Relaxed structures: Fm-3m RbF(100) on Pbam PbZrO3(100)

6 cells of RbF(100) on 1 of PbZrO3(100), with [011] along [001]; the film is strained by +3.7% and −0.4% in the plane and −0.4% along its normal. The learned potential PET-MAD placed the film on the substrate, for up to three pairs of terminations. DFT then relaxed up to 6 Å on each side of the interface, with the rest of the substrate held and the rest of the film rigid, and the same atoms of each slab alone.

The interface (42 F, 84 O, 28 Pb, 42 Rb and 28 Zr atoms), relaxed in r2SCAN+rVV10:
224
Lattice="8.193 0 0 0 11.8044 0 0 0 53.76" pbc="T T F"
O 0.011 1.425 6.791
O 4.096 1.377 6.854
Zr 2.069 1.296 7.405
Zr 6.126 1.264 7.394
Pb 8.155 4.048 7.549
Pb 4.178 4.566 7.609
Pb 8.129 7.485 8.255
O 6.296 2.93 8.372
O 1.898 2.95 8.418
O 2.515 5.718 8.592
O 5.842 5.673 8.571
O 2.061 11.709 8.681
O 6.102 11.785 8.768
O 6.601 8.797 8.875
O 1.728 8.575 9.1
Pb 3.655 7.378 9.741
O 0.02 4.567 9.768
O 4.118 3.993 9.989
Zr 2.071 4.438 10.214
Zr 6.132 4.52 10.242
Zr 6.157 10.19 10.155
Zr 1.995 10.26 10.175
O 4.073 9.98 10.328
Pb 4.146 1.39 10.531
Pb 8.167 1.464 10.49
O 8.188 10.736 10.6
O 6.383 2.796 11.435
O 1.809 2.853 11.487
O 2.296 5.982 11.528
O 2.432 0.032 11.644
O 5.747 0.02 11.661
O 5.976 5.851 11.701
O 1.865 9.049 11.937
O 6.354 9.026 11.902
O 0 1.11 12.828
Pb 4.096 10.354 12.84
Pb 0 10.284 12.883
O 4.096 1.858 12.97
Zr 2.051 7.371 13.072
Zr 6.142 7.371 13.072
Zr 2.051 1.469 13.172
Zr 6.142 1.469 13.172
O 4.096 7.76 13.273
Pb 0 4.382 13.361
Pb 4.096 4.452 13.403
O 0 7.013 13.416
O 1.786 3.086 14.41
O 6.407 3.086 14.41
O 2.232 0 14.592
O 5.961 0 14.592
O 2.439 5.902 14.592
O 5.754 5.902 14.592
O 1.786 8.718 14.774
O 6.407 8.718 14.774
O 0 4.792 15.768
Pb 0 7.422 15.823
Pb 4.096 7.352 15.781
O 4.096 4.045 15.911
Zr 2.051 10.335 16.012
Zr 6.142 10.335 16.012
Zr 2.051 4.433 16.112
Zr 6.142 4.433 16.112
O 4.096 9.947 16.214
Pb 0 1.52 16.301
Pb 4.096 1.45 16.344
O 0 10.694 16.356
O 1.786 2.816 17.351
O 6.407 2.816 17.351
O 2.439 0 17.532
O 5.754 0 17.532
O 2.232 5.902 17.532
O 5.961 5.902 17.532
O 1.786 8.989 17.714
O 6.407 8.989 17.714
O 0 1.11 18.708
Pb 4.096 10.354 18.721
Pb 0 10.284 18.764
O 4.096 1.858 18.851
Zr 2.051 7.371 18.952
Zr 6.142 7.371 18.952
Zr 2.051 1.469 19.052
Zr 6.142 1.469 19.052
Pb 0 4.382 19.241
O 4.096 7.76 19.154
Pb 4.096 4.452 19.284
O 0 7.013 19.297
O 1.786 3.086 20.291
O 6.407 3.086 20.291
O 2.232 0 20.473
O 5.961 0 20.473
O 2.439 5.902 20.473
O 5.754 5.902 20.473
O 1.786 8.718 20.654
O 6.407 8.718 20.654
O 0 4.792 21.648
Pb 0 7.422 21.704
Pb 4.096 7.352 21.661
O 4.096 4.045 21.791
Zr 2.051 10.335 21.893
Zr 6.142 10.335 21.893
Zr 2.051 4.433 21.993
Zr 6.142 4.433 21.993
O 4.096 9.947 22.094
Pb 8.159 1.519 22.24
Pb 4.046 1.469 22.292
O 0.001 10.595 22.258
O 1.812 2.776 23.176
O 6.45 2.886 23.314
O 6.037 5.976 23.342
O 5.751 -0.001 23.41
O 2.434 11.779 23.44
O 2.29 5.793 23.54
O 1.935 9.005 23.593
O 6.295 9.04 23.658
O 8.178 1.058 24.543
Pb 4.129 10.367 24.515
Pb 8.167 10.221 24.617
O 4.061 1.85 24.733
Zr 6.109 7.318 24.823
Zr 2.024 7.371 24.809
Zr 1.988 1.481 24.957
Zr 6.103 1.517 25.01
O 0.024 7.564 25.089
O 4.112 7.604 25.146
Pb 7.842 4.342 25.212
Pb 3.427 4.43 25.518
O 1.709 3.14 26.065
O 6.633 2.891 26.294
O 6.482 5.957 26.346
O 6.021 0.001 26.413
O 2.152 6.09 26.469
O 2.125 0.196 26.56
O 2.065 8.787 26.617
O 6.239 8.672 26.701
Pb 8.021 7.271 27.374
Pb 3.868 7.555 27.427
Zr 6.158 10.383 27.708
Zr 2.053 10.459 27.718
O 4.111 10.031 28.018
O 0.026 10.307 28.023
Rb 0.127 1.949 28.367
Rb 4.266 1.342 29.835
F 2.182 10.902 29.787
F 6.123 10.875 29.778
F 2.283 3.213 30.133
Rb 4.367 5.076 30.107
F 6.367 3.17 30.17
Rb 0.255 5.072 30.229
F 2.227 7.172 30.273
F 6.347 7.154 30.282
Rb 0.148 9.009 30.491
Rb 4.251 8.948 30.568
F 4.288 1.137 32.794
Rb 2.221 3.092 32.893
Rb 6.383 3.088 32.904
F 4.301 5.121 32.925
F 0.207 5.138 32.972
Rb 2.211 11.108 32.982
Rb 6.365 11.114 32.981
F 0.201 1.144 33.104
Rb 2.254 7.035 33.059
Rb 6.343 7.034 33.061
F 0.198 9.092 33.101
F 4.299 9.126 33.142
Rb 0.2 1.185 35.787
Rb 4.296 1.185 35.787
F 2.248 3.152 35.787
F 6.345 3.152 35.787
Rb 0.2 5.12 35.787
Rb 4.296 5.12 35.787
F 2.248 7.087 35.787
F 6.345 7.087 35.787
Rb 0.2 9.055 35.787
Rb 4.296 9.055 35.787
F 2.248 11.022 35.787
F 6.345 11.022 35.787
F 0.2 1.185 38.569
F 4.296 1.185 38.569
Rb 2.248 3.152 38.569
Rb 6.345 3.152 38.569
F 0.2 5.12 38.569
F 4.296 5.12 38.569
Rb 2.248 7.087 38.569
Rb 6.345 7.087 38.569
F 0.2 9.055 38.569
F 4.296 9.055 38.569
Rb 2.248 11.022 38.569
Rb 6.345 11.022 38.569
Rb 0.2 1.185 41.351
Rb 4.296 1.185 41.351
F 2.248 3.152 41.351
F 6.345 3.152 41.351
Rb 0.2 5.12 41.351
Rb 4.296 5.12 41.351
F 2.248 7.087 41.351
F 6.345 7.087 41.351
Rb 0.2 9.055 41.351
Rb 4.296 9.055 41.351
F 2.248 11.022 41.351
F 6.345 11.022 41.351
Rb 2.258 3.161 44.132
Rb 6.354 3.161 44.132
Rb 2.258 7.096 44.132
Rb 6.354 7.096 44.132
Rb 2.258 11.031 44.132
Rb 6.354 11.031 44.132
F 0.197 1.189 44.161
F 4.294 1.189 44.161
F 0.197 5.123 44.161
F 4.294 5.123 44.161
F 0.197 9.058 44.161
F 4.294 9.058 44.161
Rb 0.199 1.186 46.919
Rb 4.296 1.186 46.919
F 2.247 3.152 46.868
F 6.344 3.152 46.868
Rb 0.199 5.121 46.919
Rb 4.296 5.121 46.919
F 2.247 7.087 46.868
F 6.344 7.087 46.868
Rb 0.199 9.055 46.919
Rb 4.296 9.055 46.919
F 2.247 11.021 46.868
F 6.344 11.021 46.868

The strained slab of Fm-3m RbF(100) alone (42 F and 42 Rb atoms), relaxed in r2SCAN+rVV10:
84
Lattice="8.193 0 0 0 11.8044 0 0 0 30.24" pbc="T T F"
Rb 0.211 1.185 6.768
Rb 4.308 1.185 6.768
F 2.26 3.153 6.82
F 6.356 3.153 6.82
Rb 0.211 5.12 6.768
Rb 4.308 5.12 6.768
F 2.26 7.088 6.82
F 6.356 7.088 6.82
Rb 0.211 9.054 6.768
Rb 4.308 9.054 6.768
F 2.26 11.022 6.82
F 6.356 11.022 6.82
F 0.211 1.186 9.532
F 4.307 1.186 9.532
F 0.211 5.121 9.532
F 4.307 5.121 9.532
F 0.211 9.056 9.532
F 4.307 9.056 9.532
Rb 2.26 3.152 9.562
Rb 6.356 3.152 9.562
Rb 2.26 7.087 9.562
Rb 6.356 7.087 9.562
Rb 2.26 11.021 9.562
Rb 6.356 11.021 9.562
Rb 0.212 1.183 12.339
Rb 4.309 1.183 12.339
F 2.26 3.151 12.339
F 6.357 3.151 12.339
Rb 0.212 5.118 12.339
Rb 4.309 5.118 12.339
F 2.26 7.085 12.339
F 6.357 7.085 12.339
Rb 0.212 9.053 12.339
Rb 4.309 9.053 12.339
F 2.26 11.02 12.339
F 6.357 11.02 12.339
F 0.212 1.183 15.122
F 4.309 1.183 15.122
Rb 2.26 3.151 15.122
Rb 6.357 3.151 15.122
F 0.212 5.118 15.122
F 4.309 5.118 15.122
Rb 2.26 7.085 15.122
Rb 6.357 7.085 15.122
F 0.212 9.053 15.122
F 4.309 9.053 15.122
Rb 2.26 11.02 15.122
Rb 6.357 11.02 15.122
Rb 0.212 1.183 17.904
Rb 4.309 1.183 17.904
F 2.26 3.151 17.904
F 6.357 3.151 17.904
Rb 0.212 5.118 17.904
Rb 4.309 5.118 17.904
F 2.26 7.085 17.904
F 6.357 7.085 17.904
Rb 0.212 9.053 17.904
Rb 4.309 9.053 17.904
F 2.26 11.02 17.904
F 6.357 11.02 17.904
F 0.21 1.187 20.714
F 4.306 1.187 20.714
Rb 2.27 3.16 20.685
Rb 6.367 3.16 20.685
F 0.21 5.122 20.714
F 4.306 5.122 20.714
Rb 2.27 7.094 20.685
Rb 6.367 7.094 20.685
F 0.21 9.056 20.714
F 4.306 9.056 20.714
Rb 2.27 11.029 20.685
Rb 6.367 11.029 20.685
F 2.26 3.15 23.421
F 6.356 3.15 23.421
F 2.26 7.085 23.421
F 6.356 7.085 23.421
F 2.26 11.02 23.421
F 6.356 11.02 23.421
Rb 0.212 1.184 23.472
Rb 4.308 1.184 23.472
Rb 0.212 5.119 23.472
Rb 4.308 5.119 23.472
Rb 0.212 9.054 23.472
Rb 4.308 9.054 23.472

The interface (42 F, 84 O, 28 Pb, 42 Rb and 28 Zr atoms), relaxed in r2SCAN+rVV10:
224
Lattice="8.193 0 0 0 11.8044 0 0 0 53.76" pbc="T T F"
O 0.007 1.377 6.882
O 4.104 1.502 6.937
Zr 2.041 1.475 7.475
Zr 6.163 1.473 7.475
Pb 8.182 10.057 7.559
Pb 4.089 4.586 7.749
O 2.058 3.02 8.586
O 6.141 3.011 8.595
O 6.246 11.742 8.671
O 1.964 11.758 8.687
O 2.587 5.87 8.878
O 5.597 5.867 8.878
O 1.409 8.964 8.861
O 6.775 8.955 8.862
Pb 4.096 7.162 10.025
Pb 8.192 7.52 9.961
O 4.095 3.99 10.224
O 8.192 4.584 10.219
Zr 2.071 10.354 10.235
Zr 6.12 10.352 10.236
Zr 1.996 4.463 10.263
Zr 6.194 4.461 10.262
O 4.096 9.983 10.355
Pb 8.191 1.55 10.503
Pb 4.093 1.709 10.573
O 0 10.818 10.647
O 1.896 2.721 11.492
O 6.296 2.724 11.496
O 2.292 5.879 11.747
O 5.897 5.881 11.745
O 1.703 8.872 11.763
O 6.491 8.872 11.762
O 2.407 11.7 11.808
O 5.786 11.702 11.804
O 0 1.11 12.883
Pb 0 10.284 12.939
Pb 4.096 10.354 12.896
O 4.096 1.858 13.026
Zr 2.051 7.371 13.127
Zr 6.142 7.371 13.127
Zr 2.051 1.469 13.227
Zr 6.142 1.469 13.227
O 4.096 7.76 13.329
Pb 0 4.382 13.416
Pb 4.096 4.452 13.459
O 0 7.013 13.472
O 1.786 3.086 14.466
O 6.407 3.086 14.466
O 2.232 0 14.647
O 5.961 0 14.647
O 2.439 5.902 14.647
O 5.754 5.902 14.647
O 1.786 8.718 14.829
O 6.407 8.718 14.829
O 0 4.792 15.823
Pb 4.096 7.352 15.836
Pb 0 7.422 15.879
O 4.096 4.045 15.966
Zr 2.051 10.335 16.068
Zr 6.142 10.335 16.068
Zr 2.051 4.433 16.168
Zr 6.142 4.433 16.168
O 4.096 9.947 16.269
Pb 0 1.52 16.356
Pb 4.096 1.45 16.399
O 0 10.694 16.412
O 1.786 2.816 17.406
O 6.407 2.816 17.406
O 2.439 0 17.588
O 5.754 0 17.588
O 2.232 5.902 17.588
O 5.961 5.902 17.588
O 1.786 8.989 17.769
O 6.407 8.989 17.769
O 0 1.11 18.764
Pb 0 10.284 18.819
Pb 4.096 10.354 18.776
O 4.096 1.858 18.906
Zr 2.051 7.371 19.008
Zr 6.142 7.371 19.008
Zr 2.051 1.469 19.108
Zr 6.142 1.469 19.108
O 4.096 7.76 19.209
Pb 0 4.382 19.297
Pb 4.096 4.452 19.339
O 0 7.013 19.352
O 1.786 3.086 20.346
O 6.407 3.086 20.346
O 2.232 0 20.528
O 5.961 0 20.528
O 2.439 5.902 20.528
O 5.754 5.902 20.528
O 1.786 8.718 20.71
O 6.407 8.718 20.71
O 0 4.792 21.704
Pb 4.096 7.352 21.717
O 4.096 4.045 21.846
Pb 0 7.422 21.759
Zr 2.051 10.335 21.948
Zr 6.142 10.335 21.948
Zr 2.051 4.433 22.048
Zr 6.142 4.433 22.048
O 4.096 9.947 22.15
Pb 4.096 1.339 22.2
Pb 0 1.457 22.307
O 0 10.61 22.306
O 2.391 0.116 23.354
O 5.802 0.116 23.354
O 1.663 2.941 23.428
O 6.53 2.942 23.428
O 2.301 5.95 23.413
O 5.891 5.95 23.413
O 1.923 9.095 23.725
O 6.27 9.095 23.725
O 0 0.968 24.59
Pb 4.096 10.099 24.63
Pb 0 10.275 24.72
O 4.096 1.834 24.839
Zr 1.995 7.343 24.915
Zr 6.197 7.344 24.915
Zr 2.097 1.448 24.968
Zr 6.095 1.448 24.969
O 4.096 7.812 25.017
Pb 0 4.225 25.08
Pb 4.096 4.636 25.08
O -0.001 7.187 25.08
O 1.427 2.868 26.279
O 6.766 2.868 26.279
O 2.575 5.891 26.271
O 5.617 5.891 26.271
O 1.936 0.064 26.502
O 6.254 0.064 26.501
O 1.993 8.662 26.683
O 6.197 8.662 26.683
Pb 4.097 7.202 27.368
Pb 0.001 1.657 27.503
Zr 2.034 10.3 27.739
Zr 6.155 10.301 27.739
O 4.094 10.29 27.966
O 8.191 10.372 28.134
Rb 8.191 7.136 28.183
Rb 4.087 4.318 29.944
F 2.157 10.36 29.881
F 6.029 10.36 29.881
Rb 4.091 0.648 30.036
F 2.12 6.267 30.106
F 6.057 6.266 30.104
F 1.896 2.283 30.24
F 6.284 2.282 30.242
Rb 8.184 4.304 30.228
Rb 8.188 0.186 30.523
Rb 4.091 8.342 30.465
F 4.088 0.316 32.871
F 4.088 4.317 32.862
Rb 1.988 6.3 32.889
Rb 6.188 6.3 32.889
Rb 2.065 2.361 32.98
Rb 6.111 2.361 32.981
F 8.184 4.292 32.961
Rb 2.015 10.174 32.988
Rb 6.161 10.175 32.988
F 8.185 0.339 33.121
F 4.088 8.28 33.077
F 8.184 8.3 33.083
Rb 4.088 0.368 35.76
Rb 8.184 0.368 35.76
F 2.039 2.336 35.76
F 6.136 2.336 35.76
Rb 4.088 4.303 35.76
Rb 8.184 4.303 35.76
F 2.039 6.27 35.76
F 6.136 6.27 35.76
Rb 4.088 8.238 35.76
Rb 8.184 8.238 35.76
F 2.039 10.205 35.76
F 6.136 10.205 35.76
F 4.088 0.368 38.542
F 8.184 0.368 38.542
Rb 2.039 2.336 38.542
Rb 6.136 2.336 38.542
F 4.088 4.303 38.542
F 8.184 4.303 38.542
Rb 2.039 6.27 38.542
Rb 6.136 6.27 38.542
F 4.088 8.238 38.542
F 8.184 8.238 38.542
Rb 2.039 10.205 38.542
Rb 6.136 10.205 38.542
Rb 4.088 0.368 41.325
Rb 8.184 0.368 41.325
F 2.039 2.336 41.325
F 6.136 2.336 41.325
Rb 4.088 4.303 41.325
Rb 8.184 4.303 41.325
F 2.039 6.27 41.325
F 6.136 6.27 41.325
Rb 4.088 8.238 41.325
Rb 8.184 8.238 41.325
F 2.039 10.205 41.325
F 6.136 10.205 41.325
F 4.085 0.372 44.135
F 8.182 0.372 44.135
Rb 2.049 2.345 44.105
Rb 6.146 2.345 44.105
F 4.085 4.307 44.135
F 8.182 4.307 44.135
Rb 2.049 6.279 44.105
Rb 6.146 6.279 44.105
F 4.085 8.242 44.135
F 8.182 8.242 44.135
Rb 2.049 10.214 44.105
Rb 6.146 10.214 44.105
F 2.038 2.335 46.842
F 6.135 2.335 46.842
F 2.038 6.27 46.842
F 6.135 6.27 46.842
F 2.038 10.205 46.842
F 6.135 10.205 46.842
Rb 4.087 0.369 46.892
Rb 8.184 0.369 46.892
Rb 4.087 4.304 46.892
Rb 8.184 4.304 46.892
Rb 4.087 8.239 46.892
Rb 8.184 8.239 46.892
